Relaxed structures from a DFT study of an adatom of Cu on free-standing monolayer 2H-MoTe2

They can include metastable forms and reference structures, such as a clean host or a free molecule. Learned potentials proposed many of the starting structures, and made any amorphous part.

A slab (CuMo36Te72, charge -2, net moment 1 μB), relaxed in HSE06:
109
Lattice="21.0747 0 0 -10.5374 18.2512 0 0 0 20" pbc="T T F"
Te 17.494 1.99 7.629
Te 3.604 2.06 7.563
Te 0 8.147 7.62
Te 5.258 11.154 7.648
Te -3.479 14.181 7.635
Te 10.479 14.181 7.633
Te 7.043 2.035 7.681
Te 10.538 2.021 7.651
Te 14.031 2.02 7.672
Te -1.747 5.046 7.725
Te 1.753 5.056 7.734
Te 5.284 5.082 7.662
Te 8.79 5.077 7.651
Te 12.291 5.072 7.654
Te 15.802 5.054 7.67
Te -3.505 8.111 7.66
Te 3.503 8.117 7.655
Te 7.016 8.117 7.659
Te 10.535 8.119 7.651
Te 14.052 8.119 7.667
Te -5.268 11.165 7.655
Te -1.755 11.154 7.665
Te 1.759 11.155 7.66
Te 8.765 11.152 7.668
Te 12.276 11.174 7.678
Te -7.028 14.225 7.721
Te 0.009 14.19 7.653
Te 3.511 14.193 7.662
Te 7.015 14.195 7.687
Te -5.229 17.228 7.69
Te -1.74 17.224 7.656
Te 1.75 17.226 7.651
Te 5.249 17.228 7.676
Te 0.016 2.056 7.803
Te -8.722 17.259 7.828
Te 8.78 17.253 7.752
Mo 12.275 3.044 9.443
Mo 8.809 3.058 9.442
Mo 7.043 6.091 9.442
Mo 10.539 6.094 9.439
Mo 14.041 6.078 9.443
Mo -5.255 9.14 9.442
Mo -1.74 9.128 9.447
Mo 1.742 9.132 9.446
Mo 5.253 9.141 9.441
Mo 8.777 9.12 9.442
Mo 12.279 9.129 9.443
Mo -3.506 12.176 9.447
Mo 0.008 12.172 9.443
Mo 3.514 12.166 9.445
Mo -1.738 15.188 9.446
Mo 1.754 15.205 9.445
Mo 0.011 18.241 9.442
Mo 17.473 0.029 9.488
Mo 3.693 0.208 9.489
Mo 2.011 2.971 9.489
Mo 15.786 3.017 9.465
Mo 19.112 2.971 9.492
Mo 5.278 3.063 9.464
Mo 3.556 6.121 9.451
Mo 17.531 6.102 9.452
Mo -0.005 6.217 9.465
Mo -7.015 12.147 9.453
Mo 6.995 12.148 9.452
Mo 10.496 12.181 9.465
Mo 12.158 15.069 9.494
Mo -5.159 15.174 9.466
Mo 5.247 15.203 9.463
Mo 8.771 15.155 9.492
Mo -3.455 18.246 9.453
Mo 3.48 18.233 9.452
Mo 10.498 18.241 9.548
Te 7.062 2.038 11.224
Te 10.537 2.021 11.231
Te 14.011 2.021 11.232
Te 0.016 2.194 11.22
Te -1.77 5.09 11.213
Te 1.775 5.098 11.203
Te 5.295 5.099 11.24
Te 8.794 5.08 11.229
Te 12.287 5.074 11.227
Te 15.79 5.071 11.234
Te -3.511 8.121 11.232
Te 3.509 8.127 11.236
Te 7.016 8.117 11.223
Te 10.535 8.114 11.23
Te 14.052 8.119 11.216
Te 5.25 11.144 11.242
Te 8.756 11.133 11.236
Te -5.261 11.154 11.237
Te -1.752 11.156 11.225
Te 1.757 11.157 11.229
Te 12.284 11.156 11.227
Te -6.998 14.184 11.221
Te 0.01 14.187 11.235
Te 3.495 14.184 11.239
Te 6.985 14.159 11.249
Te -8.606 17.188 11.199
Te -5.183 17.222 11.25
Te -1.727 17.223 11.236
Te 1.739 17.224 11.24
Te 17.46 2.004 11.34
Te 0.001 8.167 11.285
Te 10.474 14.142 11.337
Te -3.461 14.17 11.27
Te 5.205 17.221 11.258
Te 8.662 17.184 11.288
Te 3.637 2.078 11.405
Cu 0.067 0.018 12.437

A slab (CuMo36Te72, net moment 1 μB), relaxed in r2SCAN+rVV10:
109
Lattice="21.2375 0 0 -10.6187 18.3922 0 0 0 20" pbc="T T F"
Te 7.084 2.039 8.119
Te 10.62 2.038 8.118
Te 5.304 5.102 8.127
Te 8.851 5.107 8.111
Te 12.399 5.097 8.13
Te -1.766 5.161 8.116
Te -3.54 8.172 8.148
Te 0.004 8.181 8.141
Te 3.542 8.176 8.117
Te 7.081 8.174 8.11
Te 10.619 8.173 8.108
Te 14.158 8.172 8.114
Te -5.308 11.239 8.116
Te -1.77 11.241 8.119
Te 1.767 11.241 8.119
Te 5.309 11.242 8.115
Te 12.388 11.24 8.113
Te 8.847 11.255 8.133
Te -3.536 14.3 8.12
Te -0.002 14.3 8.121
Te -8.796 17.346 8.116
Te 5.253 17.339 8.116
Te -5.295 17.364 8.141
Te -1.768 17.362 8.121
Te 3.539 2.025 8.169
Te 14.168 2.02 8.169
Te 1.758 5.107 8.168
Te 15.943 5.094 8.164
Te -7.081 14.305 8.155
Te 3.538 14.301 8.157
Te 7.073 14.329 8.167
Te 10.616 14.329 8.164
Te 1.762 17.365 8.152
Te -0.003 2.042 8.303
Te 17.73 2.027 8.334
Te 8.851 17.424 8.354
Mo 7.098 -0.001 9.921
Mo 10.6 0.001 9.924
Mo 12.372 3.049 9.929
Mo 5.334 3.058 9.928
Mo 8.853 3.065 9.91
Mo 3.549 6.15 9.926
Mo 7.082 6.131 9.906
Mo 10.618 6.132 9.906
Mo 14.159 6.147 9.925
Mo -1.766 9.216 9.926
Mo 1.782 9.208 9.919
Mo 5.314 9.199 9.909
Mo 8.851 9.192 9.906
Mo 12.386 9.195 9.906
Mo 15.913 9.205 9.917
Mo 3.537 12.239 9.923
Mo 14.16 12.239 9.919
Mo -3.538 12.26 9.916
Mo -0.004 12.262 9.918
Mo 7.057 12.258 9.929
Mo 10.639 12.258 9.926
Mo -5.284 15.317 9.929
Mo -1.769 15.316 9.919
Mo 1.746 15.313 9.935
Mo 1.832 3.094 9.985
Mo 15.866 3.092 9.988
Mo -3.513 6.138 9.96
Mo -0.028 6.16 9.96
Mo -8.833 15.348 9.965
Mo 5.283 15.343 9.973
Mo 8.847 15.256 9.991
Mo -7.057 18.344 9.964
Mo 3.528 18.35 9.973
Mo -1.741 3.323 10.053
Mo -10.358 18.292 10.056
Mo 6.812 18.255 10.061
Cu 19.456 1.002 10.805
Te 3.605 2.03 11.745
Te 7.102 2.044 11.717
Te 10.599 2.043 11.721
Te 5.324 5.115 11.71
Te 8.851 5.113 11.7
Te 12.378 5.113 11.706
Te 1.795 5.165 11.743
Te 15.905 5.16 11.747
Te -3.55 8.213 11.719
Te 0.013 8.222 11.727
Te 3.554 8.19 11.715
Te 7.085 8.172 11.7
Te 10.617 8.172 11.7
Te 14.146 8.188 11.714
Te -5.306 11.239 11.716
Te 1.763 11.24 11.718
Te 5.303 11.22 11.721
Te 8.85 11.228 11.704
Te 12.395 11.22 11.717
Te -1.772 11.251 11.719
Te -7.049 14.273 11.718
Te -3.527 14.291 11.722
Te -0.016 14.291 11.725
Te 3.504 14.267 11.728
Te -5.254 17.352 11.732
Te -1.77 17.358 11.719
Te 1.716 17.352 11.733
Te 14.099 2.03 11.754
Te 7.043 14.259 11.757
Te 10.653 14.259 11.753
Te 0.151 2.141 11.872
Te 17.558 2.151 11.879
Te -1.764 5.267 11.864
Te 8.863 17.192 11.887
Te -8.701 17.295 11.874
Te 5.157 17.285 11.892

A slab (CuMo36Te72, net moment 1 μB), relaxed in HSE06:
109
Lattice="21.0747 0 0 -10.5374 18.2512 0 0 0 20" pbc="T T F"
Te 7.031 2.024 8.121
Te 10.535 2.023 8.12
Te -1.755 5.118 8.132
Te 5.262 5.062 8.132
Te 8.782 5.07 8.112
Te 12.303 5.061 8.135
Te 3.514 8.115 8.118
Te 7.027 8.113 8.11
Te 10.538 8.113 8.109
Te 14.05 8.115 8.118
Te -5.264 11.155 8.12
Te -1.756 11.155 8.124
Te 1.753 11.155 8.122
Te 5.267 11.156 8.115
Te 8.782 11.173 8.138
Te 12.297 11.156 8.116
Te -3.509 14.191 8.125
Te -0.002 14.192 8.125
Te -8.723 17.213 8.128
Te -1.755 17.229 8.125
Te 5.211 17.211 8.129
Te 3.514 2.007 8.175
Te 14.052 2.006 8.176
Te 1.745 5.067 8.173
Te 15.819 5.064 8.172
Te -3.513 8.111 8.154
Te 0.003 8.113 8.15
Te -7.024 14.197 8.164
Te 3.512 14.195 8.164
Te 7.019 14.222 8.173
Te 10.542 14.222 8.171
Te -5.255 17.233 8.151
Te 1.745 17.233 8.156
Te -0.012 2.024 8.344
Te 17.581 2.02 8.355
Te 8.782 17.294 8.385
Mo 7.046 0.002 9.919
Mo 10.516 0.004 9.92
Mo 5.295 3.031 9.925
Mo 8.784 3.044 9.905
Mo 12.269 3.027 9.926
Mo 3.52 6.108 9.922
Mo 7.029 6.087 9.9
Mo 10.534 6.089 9.9
Mo 14.048 6.108 9.922
Mo -1.753 9.147 9.926
Mo 1.77 9.137 9.915
Mo 5.274 9.129 9.902
Mo 8.783 9.122 9.899
Mo 12.29 9.128 9.902
Mo 15.792 9.139 9.915
Mo 3.51 12.144 9.918
Mo 14.055 12.144 9.917
Mo -3.509 12.167 9.914
Mo -0.003 12.169 9.914
Mo 6.998 12.164 9.924
Mo 10.565 12.166 9.923
Mo -5.24 15.2 9.93
Mo -1.755 15.199 9.916
Mo 1.729 15.197 9.932
Mo 1.835 3.078 9.988
Mo 15.727 3.081 9.991
Mo -3.489 6.101 9.965
Mo -0.024 6.108 9.964
Mo 8.782 15.123 9.994
Mo -8.76 15.228 9.972
Mo 5.244 15.226 9.974
Mo -6.997 18.209 9.97
Mo 3.49 18.211 9.974
Mo -1.748 3.308 10.071
Mo -10.258 18.132 10.071
Mo 6.745 18.122 10.075
Cu 19.316 0.988 10.854
Te 3.588 2.018 11.744
Te 7.051 2.03 11.708
Te 10.513 2.03 11.71
Te 13.977 2.018 11.747
Te 1.789 5.133 11.739
Te 5.285 5.078 11.695
Te 8.782 5.077 11.687
Te 12.28 5.078 11.694
Te 15.775 5.133 11.742
Te 3.529 8.131 11.704
Te 7.031 8.112 11.687
Te 10.534 8.112 11.688
Te 14.035 8.132 11.704
Te -3.525 8.159 11.714
Te 0.015 8.16 11.717
Te 5.261 11.133 11.709
Te 8.782 11.143 11.688
Te 12.303 11.133 11.707
Te -5.263 11.154 11.708
Te -1.756 11.167 11.71
Te 1.751 11.154 11.707
Te 6.985 14.143 11.749
Te 10.578 14.143 11.749
Te -6.988 14.16 11.713
Te -3.496 14.182 11.714
Te -0.016 14.181 11.716
Te 3.475 14.157 11.716
Te -5.206 17.219 11.727
Te -1.756 17.226 11.709
Te 1.695 17.219 11.726
Te 0.168 2.149 11.869
Te 17.399 2.151 11.871
Te -1.754 5.24 11.868
Te 8.786 17.033 11.89
Te -8.617 17.154 11.886
Te 5.104 17.15 11.891

A slab (CuMo36Te72, net moment 1 μB), relaxed in HSE06:
109
Lattice="21.0747 0 0 -10.5374 18.2512 0 0 0 20" pbc="T T F"
Te 7.013 2.046 7.621
Te 10.533 2.031 7.606
Te 14.056 2.031 7.616
Te 17.574 2.022 7.645
Te 3.519 2.094 7.592
Te -1.757 5.056 7.63
Te 1.757 5.073 7.636
Te 5.272 5.091 7.613
Te 8.78 5.077 7.599
Te 12.293 5.071 7.6
Te 15.807 5.063 7.616
Te -3.513 8.107 7.601
Te -0.001 8.104 7.611
Te 3.508 8.12 7.599
Te 7.018 8.116 7.597
Te 10.531 8.109 7.599
Te 14.045 8.114 7.606
Te -1.756 11.15 7.605
Te 8.765 11.141 7.613
Te -5.27 11.154 7.605
Te 1.755 11.155 7.599
Te 5.259 11.153 7.599
Te 12.272 11.155 7.621
Te -3.497 14.186 7.586
Te 0.003 14.198 7.605
Te 3.518 14.201 7.611
Te 7.023 14.193 7.636
Te 10.484 14.157 7.592
Te -1.758 17.238 7.605
Te 1.76 17.24 7.601
Te 5.28 17.245 7.63
Te 0.018 2.001 7.715
Te -7.033 14.197 7.657
Te -5.274 17.244 7.657
Te 8.814 17.236 7.714
Te -8.746 17.217 7.771
Mo 7.055 0.018 9.402
Mo 14.042 0.001 9.401
Mo 17.541 0.01 9.448
Mo 12.292 3.047 9.391
Mo 15.807 3.041 9.416
Mo 1.805 3.068 9.449
Mo 5.257 3.081 9.417
Mo 8.781 3.059 9.392
Mo 19.299 3.055 9.448
Mo -3.517 6.091 9.401
Mo -0.007 6.087 9.413
Mo 3.52 6.114 9.402
Mo 7.031 6.1 9.392
Mo 10.536 6.085 9.388
Mo 14.045 6.083 9.391
Mo -5.263 9.122 9.389
Mo -1.759 9.121 9.391
Mo 1.756 9.131 9.392
Mo 5.261 9.13 9.389
Mo 8.77 9.112 9.392
Mo 12.279 9.117 9.392
Mo 7.003 12.146 9.402
Mo 14.049 12.133 9.402
Mo -3.505 12.171 9.392
Mo 0.004 12.165 9.388
Mo 3.508 12.165 9.391
Mo 10.497 12.158 9.417
Mo -5.197 15.168 9.415
Mo -1.756 15.201 9.392
Mo 1.759 15.215 9.391
Mo 5.263 15.214 9.413
Mo 8.783 15.155 9.449
Mo 0.006 18.248 9.388
Mo 21.071 0.002 9.524
Mo 3.587 0.182 9.45
Mo 12.174 15.054 9.451
Te 7.036 2.047 11.183
Te 10.534 2.03 11.173
Te 14.033 2.032 11.187
Te 17.538 2.042 11.228
Te 0.016 2.16 11.246
Te -1.776 5.11 11.209
Te 1.775 5.126 11.204
Te 5.284 5.111 11.192
Te 8.785 5.079 11.18
Te 12.289 5.073 11.178
Te 15.794 5.083 11.187
Te -3.517 8.122 11.184
Te -0.002 8.127 11.185
Te 3.512 8.135 11.187
Te 7.017 8.116 11.182
Te 10.531 8.104 11.18
Te 14.046 8.114 11.173
Te -5.26 11.143 11.181
Te 5.248 11.143 11.187
Te 8.753 11.12 11.192
Te 12.283 11.135 11.184
Te -1.752 11.151 11.175
Te 1.751 11.156 11.18
Te -6.998 14.15 11.187
Te -3.475 14.174 11.213
Te 0.004 14.194 11.175
Te 3.499 14.19 11.185
Te 6.985 14.151 11.204
Te -8.608 17.138 11.174
Te -5.216 17.237 11.186
Te -1.742 17.235 11.181
Te 1.745 17.237 11.184
Te 5.224 17.235 11.208
Te 8.675 17.158 11.246
Te 3.553 2.118 11.286
Te 10.48 14.116 11.286
Cu -10.462 18.208 12.414

A slab (CuMo36Te72, charge -1), relaxed in HSE06:
109
Lattice="21.0747 0 0 -10.5374 18.2512 0 0 0 20" pbc="T T F"
Te 3.623 1.966 7.561
Te 10.548 2.016 7.649
Te 8.782 5.061 7.641
Te -0.017 8.12 7.637
Te 3.495 8.078 7.64
Te -1.756 11.164 7.65
Te -1.727 17.222 7.642
Te 7.05 2.014 7.692
Te 14.037 2.023 7.659
Te 17.52 2.025 7.661
Te 5.26 5.037 7.659
Te -1.809 5.092 7.669
Te 12.283 5.07 7.662
Te 15.786 5.061 7.689
Te -3.519 8.135 7.678
Te 7.011 8.094 7.671
Te 10.531 8.115 7.655
Te 14.041 8.119 7.655
Te 1.759 11.133 7.676
Te 5.268 11.142 7.65
Te -5.274 11.169 7.662
Te 8.785 11.161 7.663
Te 12.286 11.171 7.681
Te -7.034 14.219 7.683
Te -3.504 14.197 7.675
Te 0.014 14.188 7.652
Te 3.528 14.192 7.657
Te 7.04 14.2 7.686
Te 10.544 14.228 7.697
Te -5.224 17.221 7.674
Te 1.764 17.225 7.655
Te 5.28 17.247 7.693
Te 8.807 17.274 7.743
Te -0.019 2.105 7.838
Te 1.695 4.969 7.806
Te -8.764 17.308 7.8
Mo 8.822 3.05 9.443
Mo 12.286 3.031 9.445
Mo 7.032 6.044 9.44
Mo 3.55 6.093 9.448
Mo 10.518 6.084 9.44
Mo 14.023 6.099 9.448
Mo 1.748 9.083 9.445
Mo 5.235 9.119 9.438
Mo 8.78 9.129 9.442
Mo 12.287 9.123 9.447
Mo 15.782 9.147 9.447
Mo -3.503 12.165 9.449
Mo -0.008 12.172 9.443
Mo 3.528 12.166 9.442
Mo -1.726 15.212 9.446
Mo 1.768 15.197 9.443
Mo 0.008 18.238 9.441
Mo 14.027 0.001 9.452
Mo 17.542 0.038 9.495
Mo 3.67 0.075 9.495
Mo 2.043 2.809 9.493
Mo 5.255 3.003 9.466
Mo 15.772 3.005 9.471
Mo 19.115 3.128 9.508
Mo 17.533 6.111 9.462
Mo -0.137 6.17 9.473
Mo -1.735 9.164 9.451
Mo 7.019 12.148 9.45
Mo -7.017 12.183 9.458
Mo 10.524 12.184 9.468
Mo -8.771 15.189 9.502
Mo -5.258 15.203 9.469
Mo 5.268 15.202 9.461
Mo 8.783 15.198 9.495
Mo -3.453 18.207 9.454
Mo 21.033 0.025 9.566
Te 1.731 5.022 11.14
Te 7.07 2.016 11.214
Te 10.546 2.015 11.235
Te -0.006 2.253 11.192
Te 5.272 5.057 11.24
Te 8.783 5.064 11.239
Te 12.275 5.071 11.225
Te 15.77 5.076 11.23
Te 3.503 8.089 11.245
Te 7.009 8.094 11.207
Te 10.527 8.11 11.229
Te 14.039 8.119 11.238
Te -3.523 8.151 11.226
Te 1.76 11.136 11.209
Te 5.259 11.132 11.234
Te 8.771 11.141 11.241
Te -5.265 11.16 11.239
Te -1.75 11.169 11.244
Te 12.293 11.152 11.232
Te -3.484 14.189 11.234
Te 0.017 14.186 11.235
Te 3.511 14.181 11.239
Te 7.004 14.159 11.248
Te -1.713 17.22 11.25
Te 1.751 17.221 11.234
Te 5.227 17.235 11.243
Te 14.012 2.02 11.251
Te 17.482 2.034 11.322
Te -1.829 5.144 11.292
Te -0.011 8.147 11.276
Te -7 14.179 11.268
Te 10.539 14.188 11.279
Te -8.639 17.236 11.261
Te -5.176 17.214 11.27
Te 8.668 17.189 11.308
Te 3.66 1.986 11.413
Cu 0.01 0.114 12.439

A slab (CuMo36Te72, charge -1, net moment 2 μB), relaxed in HSE06:
109
Lattice="21.0747 0 0 -10.5374 18.2512 0 0 0 20" pbc="T T F"
Te 7.013 2.041 7.599
Te 10.534 2.028 7.583
Te 14.058 2.027 7.593
Te 17.575 2.023 7.614
Te 3.524 2.101 7.554
Te -1.755 5.063 7.602
Te 1.759 5.082 7.607
Te 5.271 5.095 7.589
Te 8.781 5.075 7.576
Te 12.295 5.069 7.579
Te 15.811 5.065 7.593
Te -3.51 8.112 7.578
Te 0 8.109 7.589
Te 3.507 8.125 7.575
Te 7.017 8.117 7.575
Te 10.533 8.11 7.576
Te 14.049 8.115 7.583
Te -1.752 11.15 7.583
Te 8.761 11.139 7.589
Te -5.265 11.157 7.583
Te 1.755 11.155 7.578
Te 5.256 11.153 7.575
Te 12.277 11.157 7.599
Te 10.482 14.148 7.554
Te -7.025 14.2 7.63
Te -3.487 14.181 7.561
Te 0.006 14.195 7.583
Te 3.517 14.199 7.589
Te 7.017 14.188 7.606
Te -5.275 17.236 7.632
Te -1.757 17.234 7.583
Te 1.758 17.237 7.578
Te 5.278 17.242 7.602
Te 0.021 2.015 7.673
Te -8.75 17.218 7.741
Te 8.807 17.228 7.676
Mo 7.055 0.01 9.377
Mo 17.526 0.018 9.413
Mo 3.603 0.202 9.415
Mo 12.293 3.044 9.367
Mo 15.81 3.041 9.387
Mo 1.829 3.083 9.413
Mo 5.256 3.085 9.388
Mo 8.784 3.057 9.367
Mo 19.287 3.068 9.413
Mo -3.512 6.097 9.376
Mo -0.005 6.093 9.388
Mo 3.518 6.122 9.376
Mo 7.033 6.101 9.367
Mo 10.537 6.084 9.363
Mo 14.048 6.085 9.367
Mo -5.26 9.125 9.366
Mo -1.756 9.124 9.369
Mo 1.758 9.133 9.369
Mo 5.259 9.132 9.366
Mo 8.77 9.111 9.367
Mo 12.283 9.116 9.367
Mo 6.995 12.145 9.376
Mo 14.058 12.138 9.377
Mo -3.497 12.17 9.37
Mo 0.007 12.165 9.367
Mo 3.507 12.164 9.369
Mo 10.495 12.156 9.388
Mo 12.168 15.025 9.414
Mo 8.784 15.124 9.412
Mo -5.182 15.159 9.391
Mo -1.75 15.196 9.37
Mo 1.759 15.212 9.369
Mo 5.261 15.211 9.388
Mo 0.005 18.246 9.366
Mo 3.503 18.245 9.376
Mo 21.049 0.022 9.476
Te 10.535 2.028 11.148
Te 14.049 8.115 11.149
Te -8.634 17.151 11.139
Te 7.033 2.043 11.153
Te 14.038 2.029 11.158
Te 17.542 2.041 11.199
Te 0.019 2.149 11.215
Te -1.772 5.106 11.181
Te 1.774 5.124 11.176
Te 5.282 5.112 11.163
Te 8.785 5.078 11.153
Te 12.291 5.072 11.151
Te 15.8 5.081 11.158
Te -3.515 8.123 11.16
Te 0 8.127 11.161
Te 3.511 8.136 11.164
Te 7.017 8.117 11.156
Te 10.533 8.105 11.153
Te -5.257 11.147 11.157
Te 5.248 11.144 11.164
Te 8.751 11.121 11.163
Te 12.285 11.139 11.153
Te -1.749 11.15 11.154
Te 1.753 11.157 11.158
Te -6.997 14.161 11.158
Te -3.468 14.171 11.193
Te 0.007 14.192 11.153
Te 3.5 14.19 11.161
Te 6.989 14.154 11.177
Te -5.227 17.231 11.156
Te -1.745 17.233 11.157
Te 1.747 17.235 11.16
Te 5.232 17.234 11.18
Te 8.69 17.162 11.213
Te 3.555 2.122 11.261
Te 10.479 14.11 11.261
Cu -10.465 18.211 12.446

A slab (CuMo36Te72, charge -2, net moment 1 μB), relaxed in HSE06:
109
Lattice="21.0747 0 0 -10.5374 18.2512 0 0 0 20" pbc="T T F"
Te 3.494 2.089 7.636
Te 17.564 2.109 7.631
Te 3.507 8.124 7.649
Te 10.556 14.104 7.565
Te -3.483 14.176 7.636
Te 3.482 14.181 7.62
Te 6.997 2.035 7.68
Te 10.532 2.024 7.668
Te 14.062 2.041 7.671
Te -1.758 5.093 7.678
Te 1.751 5.081 7.689
Te 5.262 5.087 7.669
Te 8.773 5.07 7.651
Te 12.291 5.073 7.654
Te 15.804 5.092 7.672
Te -3.506 8.125 7.651
Te 0.001 8.117 7.663
Te 7.016 8.119 7.661
Te 10.535 8.103 7.651
Te 14.056 8.117 7.652
Te -5.249 11.149 7.657
Te 8.778 11.138 7.663
Te 12.295 11.138 7.683
Te -1.746 11.151 7.653
Te 1.757 11.154 7.661
Te 5.26 11.162 7.655
Te -6.997 14.168 7.69
Te 0 14.197 7.666
Te 7.037 14.21 7.737
Te -5.298 17.228 7.723
Te -1.766 17.234 7.655
Te 1.761 17.234 7.66
Te 5.297 17.245 7.728
Te -0.014 2.024 7.753
Te -8.772 17.177 7.833
Te 8.766 17.213 7.807
Mo 8.771 3.055 9.444
Mo 12.295 3.055 9.443
Mo 7.027 6.093 9.443
Mo 10.529 6.079 9.439
Mo 14.039 6.102 9.443
Mo -5.255 9.124 9.442
Mo -1.753 9.133 9.446
Mo 1.759 9.127 9.446
Mo 5.247 9.134 9.442
Mo 8.785 9.11 9.443
Mo 12.294 9.095 9.443
Mo -3.484 12.164 9.447
Mo 0 12.161 9.444
Mo 3.5 12.18 9.447
Mo -1.76 15.204 9.447
Mo 1.763 15.197 9.447
Mo -0.006 18.234 9.442
Mo 7.048 0.003 9.454
Mo 14.019 0.021 9.453
Mo 3.565 0.19 9.497
Mo 17.523 0.219 9.494
Mo 1.796 3.081 9.494
Mo 5.235 3.074 9.467
Mo 15.818 3.074 9.466
Mo 19.251 3.107 9.491
Mo -3.512 6.123 9.453
Mo -0.005 6.108 9.465
Mo 3.515 6.122 9.454
Mo -6.991 12.125 9.454
Mo 7.015 12.113 9.452
Mo 10.521 12.152 9.465
Mo 12.206 14.949 9.492
Mo 8.974 15.029 9.491
Mo -5.185 15.134 9.468
Mo 5.149 15.15 9.467
Mo -0.011 0.047 9.552
Te 7.018 2.037 11.228
Te 10.532 2.025 11.216
Te 14.042 2.043 11.234
Te 5.274 5.105 11.238
Te 8.777 5.073 11.231
Te 12.287 5.076 11.227
Te 15.793 5.11 11.233
Te -3.51 8.136 11.24
Te 0.001 8.136 11.24
Te 3.511 8.136 11.244
Te 7.016 8.12 11.223
Te 10.535 8.098 11.23
Te 14.056 8.118 11.232
Te -5.241 11.138 11.237
Te 8.768 11.119 11.241
Te 12.303 11.119 11.223
Te -1.744 11.151 11.237
Te 1.754 11.154 11.229
Te 5.253 11.152 11.237
Te 0 14.194 11.225
Te 7.011 14.168 11.204
Te -8.651 17.111 11.201
Te 8.645 17.144 11.224
Te -5.246 17.222 11.222
Te -1.753 17.232 11.239
Te 1.749 17.233 11.233
Te 5.246 17.242 11.214
Te 3.526 2.112 11.339
Te 17.532 2.132 11.342
Te -0.013 2.164 11.293
Te -1.774 5.137 11.26
Te 1.767 5.127 11.251
Te -6.968 14.13 11.253
Te -3.465 14.165 11.271
Te 3.464 14.17 11.287
Te 10.557 14.064 11.408
Cu 10.558 18.188 12.435

A slab (CuMo36Te72, charge +1), relaxed in rev-vdW-DF2:
109
Lattice="21.2289 0 0 -10.6145 18.3848 0 0 0 20" pbc="T T F"
Te 3.538 2.041 7.641
Te 7.074 2.047 7.612
Te 10.616 2.046 7.595
Te 14.157 2.047 7.611
Te 17.692 2.043 7.638
Te -1.775 5.095 7.63
Te 1.773 5.093 7.631
Te 5.31 5.099 7.613
Te 8.847 5.108 7.594
Te 12.381 5.108 7.592
Te 15.918 5.102 7.61
Te -3.54 8.169 7.595
Te 0.001 8.156 7.61
Te 3.541 8.166 7.598
Te 7.079 8.169 7.595
Te 10.613 8.17 7.592
Te 14.148 8.17 7.595
Te -5.308 11.234 7.595
Te -1.769 11.232 7.597
Te 1.772 11.232 7.596
Te 5.31 11.235 7.595
Te 8.851 11.237 7.611
Te 12.378 11.237 7.611
Te -7.085 14.301 7.629
Te -3.547 14.305 7.611
Te 0.001 14.3 7.596
Te 3.55 14.306 7.61
Te 7.091 14.302 7.629
Te 10.617 14.3 7.638
Te -5.313 17.374 7.631
Te -1.768 17.366 7.597
Te 1.771 17.366 7.595
Te 5.317 17.373 7.629
Te 0 2.02 7.725
Te -8.863 17.374 7.727
Te 8.867 17.376 7.724
Mo 7.094 0.003 9.422
Mo 10.617 0.002 9.406
Mo 14.14 0.001 9.42
Mo 5.313 3.064 9.44
Mo 8.851 3.069 9.411
Mo 12.38 3.07 9.409
Mo 15.919 3.067 9.437
Mo 0 6.119 9.436
Mo 3.548 6.137 9.422
Mo 7.083 6.13 9.411
Mo 10.615 6.13 9.405
Mo 14.144 6.13 9.409
Mo 17.679 6.14 9.42
Mo -1.773 9.189 9.41
Mo 1.774 9.19 9.41
Mo 5.31 9.192 9.406
Mo 8.848 9.187 9.409
Mo 12.379 9.187 9.409
Mo 15.92 9.191 9.406
Mo -7.069 12.241 9.42
Mo 7.071 12.243 9.42
Mo -3.54 12.252 9.41
Mo 0.002 12.256 9.405
Mo 3.541 12.252 9.409
Mo 10.615 12.254 9.437
Mo -5.311 15.324 9.436
Mo -1.766 15.325 9.41
Mo 1.768 15.325 9.409
Mo 5.315 15.325 9.434
Mo 3.573 0.026 9.476
Mo 17.658 0.027 9.474
Mo 1.809 3.079 9.475
Mo 19.419 3.08 9.474
Mo 8.855 15.278 9.473
Mo 12.381 15.276 9.474
Mo 0 -0.001 9.565
Te 7.101 2.048 11.234
Te 10.617 2.044 11.22
Te 14.131 2.048 11.23
Te 5.325 5.123 11.233
Te 8.852 5.111 11.221
Te 12.377 5.111 11.221
Te 15.904 5.125 11.232
Te -3.546 8.185 11.226
Te 0.001 8.182 11.226
Te 3.546 8.184 11.226
Te 7.078 8.171 11.22
Te 10.614 8.165 11.221
Te 14.149 8.171 11.218
Te -5.297 11.221 11.226
Te -1.765 11.234 11.218
Te 1.768 11.235 11.219
Te 5.298 11.223 11.226
Te 8.839 11.214 11.23
Te 12.391 11.214 11.231
Te -3.524 14.292 11.225
Te 0.001 14.296 11.219
Te 3.528 14.293 11.224
Te -1.75 17.362 11.226
Te 1.755 17.361 11.226
Te 3.576 2.063 11.285
Te 17.654 2.065 11.284
Te 0 2.209 11.302
Te -1.798 5.157 11.254
Te 1.795 5.156 11.256
Te -7.042 14.25 11.254
Te 7.048 14.252 11.252
Te 10.617 14.255 11.284
Te -8.698 17.278 11.303
Te 8.702 17.279 11.303
Te -5.248 17.361 11.255
Te 5.252 17.36 11.254
Cu 0.001 0 12.408
